Relaxed point defects in LaTe2Ag (P3m1)

Each is one defect in a periodic cell, named by the atoms that it adds and removes. Nearby atoms may have rearranged, and its site needn't be the most stable one. Unless it was free, the lattice is the bulk crystal's, which may come from another functional.

One Te vacancy (Ag12La12Te23, charge +2), relaxed in r2SCAN+rVV10:
47
Lattice="9.297 0 -7.2047 -4.6485 8.0515 -7.2047 4.6485 8.0515 7.2047" pbc="T T T"
Ag 6.966 6.697 -9.963
Ag 2.253 6.738 -9.945
Ag 4.645 10.738 -9.416
Te 4.608 5.389 -9.167
Te 2.301 9.399 -9.113
Te 6.98 9.379 -9.12
La 6.798 4.116 -7.393
La -0.014 8.051 -7.187
La 4.635 8.032 -7.145
La 2.308 12.103 -7.147
La 6.998 12.075 -7.138
Te 4.716 2.717 -5.537
Te 6.995 6.615 -5.533
Te -2.382 6.745 -5.534
Te 2.294 6.696 -5.507
Te 4.642 10.735 -5.497
Te 9.326 10.708 -5.505
Te -0.094 10.768 -5.527
Te 7.042 14.825 -5.524
Ag 4.632 2.703 -2.761
Ag 11.639 6.718 -2.76
Ag 7.03 6.758 -2.752
Ag -0.008 2.685 -2.679
Ag 2.315 6.722 -2.734
Ag 0.009 10.679 -2.745
Ag 4.644 10.738 -2.704
Ag 9.289 10.733 -2.733
Ag 2.327 14.772 -2.725
Te 4.686 5.398 -1.964
Te 0.001 13.383 -1.95
Te 2.312 1.359 -1.874
Te -0.007 5.353 -1.881
Te 9.312 5.386 -1.909
Te 2.325 9.391 -1.895
Te 6.975 9.401 -1.893
Te 11.633 9.397 -1.871
Te 4.639 13.419 -1.892
La 2.489 4.135 -0.188
La 0.004 15.916 -0.174
La 0.007 8.043 0.01
La 4.651 8.079 0.007
La 9.292 8.061 0.022
La 2.346 12.061 0.013
La 6.945 12.068 0.01
Te 2.318 6.639 1.67
Te 6.972 6.74 1.705
Te 4.652 10.73 1.725

One Te vacancy (Ag12La12Te23), relaxed in r2SCAN+rVV10:
47
Lattice="9.297 0 -7.2047 -4.6485 8.0515 -7.2047 4.6485 8.0515 7.2047" pbc="T T T"
Ag 6.953 6.77 -9.858
Ag 2.304 6.765 -9.849
Te 2.411 9.438 -9.053
Te 6.881 9.451 -9.057
Te 4.648 5.356 -9.045
La 6.958 4.027 -7.209
La -4.632 8.047 -7.188
La 0.039 8.087 -7.177
La 9.249 8.062 -7.18
La 2.353 4.018 -7.116
La 4.66 8.05 -7.139
La 2.316 12.065 -7.14
La 6.966 12.086 -7.132
Te 4.721 2.664 -5.463
Te 2.32 6.716 -5.451
Te 6.988 6.653 -5.452
Te -2.324 6.763 -5.459
Te -0.062 10.748 -5.449
Te 4.648 10.731 -5.419
Te 9.297 10.713 -5.448
Te 7.018 14.803 -5.446
Ag 9.287 2.699 -5.312
Ag -0.003 2.684 -2.651
Ag 4.703 2.67 -2.659
Ag 2.321 6.732 -2.664
Ag 11.582 6.677 -2.659
Ag 9.285 10.724 -2.661
Ag 2.332 14.758 -2.654
Ag 7.021 6.698 -2.648
Ag -0.043 10.705 -2.643
Ag 4.648 10.737 -2.629
Te 2.337 1.352 -1.859
Te -0.011 5.373 -1.865
Te 9.296 5.284 -1.837
Te 4.639 5.369 -1.84
Te 2.315 9.405 -1.812
Te 6.967 9.38 -1.803
Te 11.626 9.379 -1.846
Te 0 13.432 -1.823
Te 4.661 13.419 -1.807
La 2.326 4.036 -0.001
La 9.301 8.008 0.044
La 4.623 8.029 0.082
La 2.32 12.098 0.086
Te 2.27 6.663 1.739
Te 6.973 6.706 1.761
Te 4.653 10.726 1.758

One Te vacancy (Ag12La12Te23, charge +1, atomic moments summing to 0.3 μB), relaxed in r2SCAN+rVV10:
47
Lattice="9.297 0 -7.2047 -4.6485 8.0515 -7.2047 4.6485 8.0515 7.2047" pbc="T T T"
Ag 2.317 6.697 -9.952
Ag 6.953 6.713 -9.967
Ag 4.641 10.741 -9.473
Te 4.66 5.353 -9.108
Te 2.315 9.377 -9.124
Te 6.983 9.399 -9.137
La 6.986 4.02 -7.324
La -0.018 8.048 -7.221
La 4.661 8.012 -7.172
La 7 12.1 -7.157
Te 4.741 2.704 -5.547
Te 7.011 6.618 -5.544
Te 2.301 6.702 -5.529
Te -2.377 6.759 -5.546
Te -0.106 10.746 -5.545
Te 4.644 10.729 -5.517
Te 9.314 10.701 -5.525
Te 7.037 14.836 -5.534
Ag 4.654 2.694 -2.765
Ag 6.964 6.711 -2.759
Ag 11.631 6.703 -2.769
Ag 0.015 10.741 -2.757
Ag -0.008 2.677 -2.714
Ag 2.332 6.731 -2.746
Ag 4.652 10.729 -2.723
Ag 9.268 10.732 -2.742
Ag 2.333 14.736 -2.731
Te 2.339 1.332 -1.962
Te -0.003 5.379 -1.97
Te 4.635 5.359 -1.91
Te 9.294 5.385 -1.914
Te 2.322 9.402 -1.906
Te 6.965 9.373 -1.898
Te 11.604 9.381 -1.946
Te -0.004 13.433 -1.896
Te 4.661 13.408 -1.899
La 2.312 4.018 -0.129
La 6.93 4.033 0.034
La 0.003 8.036 -0.025
La 4.63 8.039 -0.003
La 9.296 8.06 0.003
La 2.328 12.084 0
La 6.985 12.059 0
Te 2.296 6.619 1.653
Te 6.975 6.72 1.69
Te 4.651 10.722 1.689
La 4.655 8.061 7.093
